Relaxed crystal structures

K4Cu5O10 (Fmmm), relaxed in r2SCAN:
{"group": "Fmmm", "cell": {"a": 7.436, "b": 11.802, "c": 13.462}, "sites": [["K", "16j", 0.25, 0.25, 0.1254], ["Cu", "4a", 0, 0, 0], ["Cu", "8i", 0, 0, 0.2004], ["Cu", "8i", 0, 0, 0.4003], ["O", "8h", 0, 0.3962, 0], ["O", "16m", 0, 0.1009, 0.0998], ["O", "16m", 0, 0.1028, 0.2999]]}

Na2Ca2Cu5O10 (C2/m), relaxed in r2SCAN:
{"group": "C2/m", "cell": {"a": 6.466, "b": 13.581, "c": 6.128, "beta": 119.87}, "sites": [["Cu", "2a", 0, 0, 0], ["Cu", "4g", 0, 0.2005, 0], ["Cu", "4g", 0, 0.4002, 0], ["Ca", "4h", 0, 0.1702, 0.5], ["Na", "4h", 0, 0.4031, 0.5], ["O", "4i", 0.5871, 0, 0.2296], ["O", "8j", 0.5872, 0.2007, 0.2389], ["O", "8j", 0.5926, 0.4004, 0.2282]]}
